Relaxed structures: PdS2 on SnS2

In the stack, the two sheets are strained by up to about 3% to share a cell.

The stack (Pd12S54Sn15), relaxed in r2SCAN+rVV10:
81
Lattice="11.0067 0 0 -5.5033 16.0238 0 0 0 21.474" pbc="T T F"
S 1.838 1.071 7.016
S 5.5 1.069 7.015
S 9.171 1.054 7
S 0.01 4.274 7
S 3.669 4.282 7.019
S 7.328 4.273 7.003
S -1.834 7.47 7.002
S 1.839 7.48 7.019
S 5.5 7.479 7.019
S 0.006 10.684 7.003
S 3.667 10.683 7.015
S 7.334 10.684 7.006
S -1.835 13.898 7.008
S 1.834 13.889 7.012
S 5.505 13.888 7.012
Sn 9.173 3.198 8.441
Sn 3.67 0 8.478
Sn 1.832 3.206 8.469
Sn 5.506 3.204 8.471
Sn -0.001 6.408 8.465
Sn 3.668 6.409 8.485
Sn 7.341 6.408 8.466
Sn -1.833 9.614 8.451
Sn 1.832 9.615 8.473
Sn 5.505 9.614 8.472
Sn -3.668 12.824 8.464
Sn 0.001 12.823 8.463
Sn 3.668 12.818 8.473
Sn 1.835 16.021 8.471
Sn 5.503 16.021 8.47
S -0.017 2.132 9.912
S 3.671 2.148 9.932
S 7.353 2.13 9.915
S 1.821 5.34 9.939
S 5.515 5.34 9.937
S 9.175 5.322 9.904
S 3.669 8.546 9.944
S -0.017 8.555 9.921
S 7.354 8.552 9.923
S 1.828 11.747 9.929
S 5.507 11.743 9.926
S -1.831 11.766 9.902
S 3.67 14.941 9.935
S -3.67 14.96 9.938
S 0.001 14.96 9.937
S 9.169 0.71 13.148
S 3.667 11.38 13.145
S 0.905 12.993 13.145
S 3.658 0.697 13.157
S 0.922 2.311 13.18
S 6.402 2.319 13.163
S 3.665 6.042 13.155
S -1.843 6.054 13.191
S 0.917 7.642 13.168
S 6.409 7.649 13.168
S -1.851 11.373 13.189
S 6.417 12.993 13.159
Pd 0.312 0.169 13.815
Pd 5.814 0.169 13.807
Pd 3.068 2.842 13.826
Pd 8.566 2.846 13.81
Pd 0.313 5.508 13.824
Pd 5.814 5.508 13.821
Pd -2.443 8.188 13.828
Pd 3.065 8.184 13.816
Pd 0.313 10.85 13.813
Pd 5.816 10.85 13.817
Pd -2.44 13.524 13.819
Pd 3.063 13.525 13.799
S -0.296 3.375 14.499
S 5.211 3.374 14.511
S 2.464 4.977 14.49
S 7.958 4.976 14.508
S -0.289 8.717 14.492
S 5.208 8.716 14.499
S -3.052 10.317 14.524
S 2.464 10.321 14.484
S -0.288 14.056 14.49
S 5.208 14.057 14.488
S -3.043 15.657 14.495
S 2.462 15.661 14.478
